Relaxed surfaces of ZrO2 (Pbca)

Miller indices refer to the conventional cell with roughly a = 10.1 Å, b = 5.3 Å, c = 5.1 Å. A slab's termination, or an adsorbate's site, needn't be the most stable one. Unless it was free, the lattice is the bulk crystal's, which may come from another functional.

A (211) slab (48 O and 24 Zr atoms), relaxed in r2SCAN:
72
Lattice="7.3334 0 0 -0.2421 12.4728 0 0 0 23.437" pbc="T T F"
O 4.202 8.842 7.589
O 3.52 1.394 7.791
O 1.408 7.551 7.811
O 2.278 11.04 7.835
O 6.342 4.596 7.989
O 6.019 11.27 8.008
O 2.601 4.822 8.086
O 0.64 1.535 8.451
O 6.074 7.078 8.532
Zr 0.605 5.932 8.615
Zr 3.965 12.128 8.558
Zr 2.54 8.93 8.692
Zr 5.79 9.208 8.715
Zr 0.594 11.876 8.733
Zr 2.537 2.862 8.764
Zr 4.544 5.686 8.843
Zr 6.435 2.823 9.047
O 0.564 9.789 9.315
O 4.429 3.583 9.369
O 5.41 0.955 9.702
O 0.778 3.873 9.664
O 3.362 7.13 9.699
O 4.285 10.248 9.721
O 2.334 12.382 9.964
O 0.645 6.551 10.531
O 7.101 11.765 10.7
O 5.251 5.508 10.781
O 6.079 8.771 10.83
O 2.669 2.484 10.859
O 2.427 9.107 11.012
O 6.328 2.84 11.15
O 2.6 4.928 11.515
Zr 0.522 9.91 11.476
Zr 6.154 0.677 11.632
Zr 4.316 3.727 11.583
Zr 2.449 7.004 11.644
Zr 0.937 3.63 11.805
Zr 4.4 9.776 11.793
Zr 2.775 0.58 11.854
O 4.249 11.852 11.922
Zr 6.327 6.87 11.961
O 0.763 1.467 12.287
O 4.422 7.673 12.425
O 4.422 1.823 12.578
O 0.77 8.009 12.607
O 7.081 5.015 12.737
O 1.598 11.272 12.656
O 6.204 10.229 12.906
O 4.515 4.398 13.473
O 1.682 3.352 13.735
O 2.564 6.532 13.716
O 3.487 9.65 13.738
O 6.313 0.434 13.773
O 2.662 0.724 14.068
O 6.285 6.991 14.122
Zr 0.656 1.484 14.39
Zr 2.305 11.094 14.594
Zr 4.554 1.445 14.673
Zr 6.255 4.904 14.704
Zr 1.059 7.572 14.722
Zr 4.309 7.85 14.745
Zr 6.244 10.848 14.822
Zr 2.884 4.652 14.879
O 0.775 9.701 14.905
O 6.451 2.772 14.986
O 0.83 5.51 15.429
O 4.248 11.958 15.351
O 0.507 12.183 15.448
O 3.571 2.913 15.646
O 4.571 5.739 15.602
O 5.441 9.229 15.626
O 2.647 7.938 15.848

A (211) slab with F added as an adsorbate (1 F, 48 O and 24 Zr atoms, net moment 1 μB), relaxed in r2SCAN with the first 43 atoms held:
73
Lattice="7.3334 0 0 -0.2421 12.4728 0 0 0 23.437" pbc="T T F"
O 4.202 8.842 6.339
O 3.52 1.394 6.541
O 1.408 7.551 6.561
O 2.278 11.04 6.585
O 6.342 4.596 6.739
O 2.601 4.822 6.836
O 6.019 11.27 6.758
O 0.64 1.535 7.201
O 6.074 7.078 7.282
Zr 3.965 12.128 7.308
Zr 0.605 5.932 7.365
Zr 2.54 8.93 7.442
Zr 2.537 2.862 7.514
Zr 5.79 9.208 7.465
Zr 0.594 11.876 7.483
Zr 4.544 5.686 7.593
Zr 6.435 2.823 7.797
O 4.429 3.583 8.119
O 0.564 9.789 8.065
O 0.778 3.873 8.414
O 3.362 7.13 8.449
O 5.41 0.955 8.452
O 4.285 10.248 8.471
O 2.334 12.382 8.714
O 0.645 6.551 9.281
O 7.101 11.765 9.45
O 5.251 5.508 9.531
O 2.669 2.484 9.609
O 6.079 8.771 9.58
O 2.427 9.107 9.762
O 6.328 2.84 9.9
Zr 0.522 9.91 10.226
Zr 4.316 3.727 10.333
O 2.6 4.928 10.265
Zr 6.154 0.677 10.382
Zr 2.449 7.004 10.394
Zr 4.4 9.776 10.543
Zr 2.775 0.58 10.604
Zr 0.937 3.63 10.555
Zr 6.327 6.87 10.711
O 4.249 11.852 10.672
O 0.763 1.467 11.037
O 4.422 7.673 11.175
O 4.416 1.831 11.32
O 0.759 8.001 11.349
O 1.632 11.228 11.407
O 7.104 5.04 11.504
O 6.227 10.21 11.683
O 4.498 4.521 12.175
O 1.786 3.354 12.429
O 2.555 6.568 12.508
O 3.546 9.634 12.514
O 6.288 0.432 12.554
O 2.683 0.71 12.837
O 6.272 7.004 12.855
Zr 0.704 1.494 13.259
Zr 2.319 11.08 13.349
Zr 4.581 1.462 13.388
Zr 6.18 4.857 13.445
Zr 0.97 7.502 13.421
Zr 4.37 7.824 13.436
O 6.381 2.816 13.471
Zr 2.838 4.615 13.639
Zr 6.11 10.902 13.577
O 1.007 9.514 13.785
O 4.263 11.899 14.107
O 0.482 11.991 14.096
O 0.786 5.491 14.168
O 4.502 5.847 14.339
O 3.811 3.03 14.354
O 5.485 9.171 14.36
O 2.601 7.938 14.709
F 1.209 2.243 14.988

A (211) slab with F added as an adsorbate (1 F, 48 O and 24 Zr atoms, net moment 1 μB), relaxed in r2SCAN with the first 43 atoms held:
73
Lattice="7.3334 0 0 -0.2421 12.4728 0 0 0 23.437" pbc="T T F"
O 4.202 8.842 6.339
O 3.52 1.394 6.541
O 1.408 7.551 6.561
O 2.278 11.04 6.585
O 6.342 4.596 6.739
O 2.601 4.822 6.836
O 6.019 11.27 6.758
O 0.64 1.535 7.201
O 6.074 7.078 7.282
Zr 3.965 12.128 7.308
Zr 0.605 5.932 7.365
Zr 2.54 8.93 7.442
Zr 2.537 2.862 7.514
Zr 5.79 9.208 7.465
Zr 0.594 11.876 7.483
Zr 4.544 5.686 7.593
Zr 6.435 2.823 7.797
O 4.429 3.583 8.119
O 0.564 9.789 8.065
O 0.778 3.873 8.414
O 3.362 7.13 8.449
O 5.41 0.955 8.452
O 4.285 10.248 8.471
O 2.334 12.382 8.714
O 0.645 6.551 9.281
O 7.101 11.765 9.45
O 5.251 5.508 9.531
O 2.669 2.484 9.609
O 6.079 8.771 9.58
O 2.427 9.107 9.762
O 6.328 2.84 9.9
Zr 0.522 9.91 10.226
Zr 4.316 3.727 10.333
O 2.6 4.928 10.265
Zr 6.154 0.677 10.382
Zr 2.449 7.004 10.394
Zr 4.4 9.776 10.543
Zr 2.775 0.58 10.604
Zr 0.937 3.63 10.555
Zr 6.327 6.87 10.711
O 4.249 11.852 10.672
O 0.763 1.467 11.037
O 4.422 7.673 11.175
O 4.426 1.837 11.348
O 0.76 8.009 11.344
O 1.615 11.254 11.386
O 7.13 5.077 11.485
O 6.211 10.186 11.712
O 4.505 4.541 12.17
O 6.31 0.378 12.472
O 1.737 3.346 12.463
O 2.558 6.59 12.504
O 3.455 9.558 12.476
O 2.656 0.743 12.876
O 6.281 7.029 12.856
Zr 0.615 1.427 13.16
O 6.482 2.907 13.347
Zr 2.311 11.082 13.321
Zr 6.223 4.911 13.426
Zr 0.972 7.546 13.415
Zr 4.361 7.838 13.425
Zr 4.633 1.429 13.517
Zr 2.869 4.647 13.576
Zr 6.129 10.899 13.613
O 0.937 9.538 13.801
O 4.198 11.771 13.977
O 0.52 12.023 14.091
O 0.803 5.514 14.168
O 4.511 5.848 14.334
O 3.687 2.997 14.364
O 5.45 9.182 14.37
O 2.604 7.927 14.724
F 6.08 1.069 14.949

A (211) slab (48 O and 24 Zr atoms), relaxed in HSE06+D4 with the first 43 atoms held:
72
Lattice="7.3334 0 0 -0.2421 12.4728 0 0 0 23.437" pbc="T T F"
O 4.202 8.842 6.339
O 3.52 1.394 6.541
O 1.408 7.551 6.561
O 2.278 11.04 6.585
O 6.342 4.596 6.739
O 2.601 4.822 6.836
O 6.019 11.27 6.758
O 0.64 1.535 7.201
O 6.074 7.078 7.282
Zr 3.965 12.128 7.308
Zr 0.605 5.932 7.365
Zr 2.54 8.93 7.442
Zr 2.537 2.862 7.514
Zr 5.79 9.208 7.465
Zr 0.594 11.876 7.483
Zr 4.544 5.686 7.593
Zr 6.435 2.823 7.797
O 4.429 3.583 8.119
O 0.564 9.789 8.065
O 0.778 3.873 8.414
O 3.362 7.13 8.449
O 5.41 0.955 8.452
O 4.285 10.248 8.471
O 2.334 12.382 8.714
O 0.645 6.551 9.281
O 7.101 11.765 9.45
O 5.251 5.508 9.531
O 2.669 2.484 9.609
O 6.079 8.771 9.58
O 2.427 9.107 9.762
O 6.328 2.84 9.9
Zr 0.522 9.91 10.226
Zr 4.316 3.727 10.333
O 2.6 4.928 10.265
Zr 6.154 0.677 10.382
Zr 2.449 7.004 10.394
Zr 4.4 9.776 10.543
Zr 2.775 0.58 10.604
Zr 0.937 3.63 10.555
Zr 6.327 6.87 10.711
O 4.249 11.852 10.672
O 0.763 1.467 11.037
O 4.422 7.673 11.175
O 4.423 1.818 11.31
O 0.769 8.003 11.343
O 1.606 11.274 11.382
O 7.077 5.013 11.473
O 6.209 10.24 11.629
O 4.516 4.395 12.202
O 2.562 6.535 12.443
O 6.311 0.443 12.505
O 1.674 3.351 12.468
O 3.492 9.655 12.459
O 2.661 0.725 12.789
O 6.285 6.985 12.841
Zr 0.655 1.485 13.111
Zr 2.303 11.095 13.302
Zr 4.554 1.437 13.384
Zr 6.267 4.908 13.42
Zr 1.063 7.573 13.44
Zr 4.308 7.85 13.455
Zr 6.252 10.843 13.532
Zr 2.906 4.646 13.58
O 0.78 9.707 13.605
O 6.456 2.776 13.688
O 4.243 11.96 14.049
O 0.82 5.525 14.134
O 0.512 12.178 14.143
O 3.58 2.916 14.339
O 4.571 5.742 14.3
O 5.453 9.225 14.311
O 2.648 7.952 14.543

A (211) slab with F added as an adsorbate (1 F, 48 O and 24 Zr atoms, net moment 1 μB), relaxed in HSE06+D4 with the first 43 atoms held:
73
Lattice="7.3334 0 0 -0.2421 12.4728 0 0 0 23.437" pbc="T T F"
O 4.202 8.842 6.339
O 3.52 1.394 6.541
O 1.408 7.551 6.561
O 2.278 11.04 6.585
O 6.342 4.596 6.739
O 2.601 4.822 6.836
O 6.019 11.27 6.758
O 0.64 1.535 7.201
O 6.074 7.078 7.282
Zr 3.965 12.128 7.308
Zr 0.605 5.932 7.365
Zr 2.54 8.93 7.442
Zr 2.537 2.862 7.514
Zr 5.79 9.208 7.465
Zr 0.594 11.876 7.483
Zr 4.544 5.686 7.593
Zr 6.435 2.823 7.797
O 4.429 3.583 8.119
O 0.564 9.789 8.065
O 0.778 3.873 8.414
O 3.362 7.13 8.449
O 5.41 0.955 8.452
O 4.285 10.248 8.471
O 2.334 12.382 8.714
O 0.645 6.551 9.281
O 7.101 11.765 9.45
O 5.251 5.508 9.531
O 2.669 2.484 9.609
O 6.079 8.771 9.58
O 2.427 9.107 9.762
O 6.328 2.84 9.9
Zr 0.522 9.91 10.226
Zr 4.316 3.727 10.333
O 2.6 4.928 10.265
Zr 6.154 0.677 10.382
Zr 2.449 7.004 10.394
Zr 4.4 9.776 10.543
Zr 2.775 0.58 10.604
Zr 0.937 3.63 10.555
Zr 6.327 6.87 10.711
O 4.249 11.852 10.672
O 0.763 1.467 11.037
O 4.422 7.673 11.175
O 4.401 1.832 11.302
O 0.759 7.997 11.34
O 1.657 11.211 11.381
O 7.095 5.038 11.485
O 6.239 10.231 11.648
O 4.498 4.5 12.159
O 1.749 3.359 12.431
O 6.248 0.469 12.529
O 2.563 6.579 12.478
O 3.634 9.68 12.514
O 2.657 0.718 12.812
O 6.289 6.999 12.829
Zr 0.674 1.474 13.23
Zr 2.309 11.072 13.312
Zr 4.546 1.49 13.356
Zr 6.205 4.855 13.409
Zr 0.987 7.492 13.403
Zr 4.399 7.82 13.411
O 6.365 2.822 13.464
Zr 6.004 10.927 13.517
Zr 2.853 4.63 13.58
O 1.18 9.445 13.8
O 0.428 11.918 13.972
O 0.798 5.49 14.126
O 4.228 11.933 14.077
O 3.762 3.035 14.316
O 4.531 5.84 14.28
O 5.543 9.161 14.304
O 2.651 7.874 14.692
F 1.148 2.075 15.007
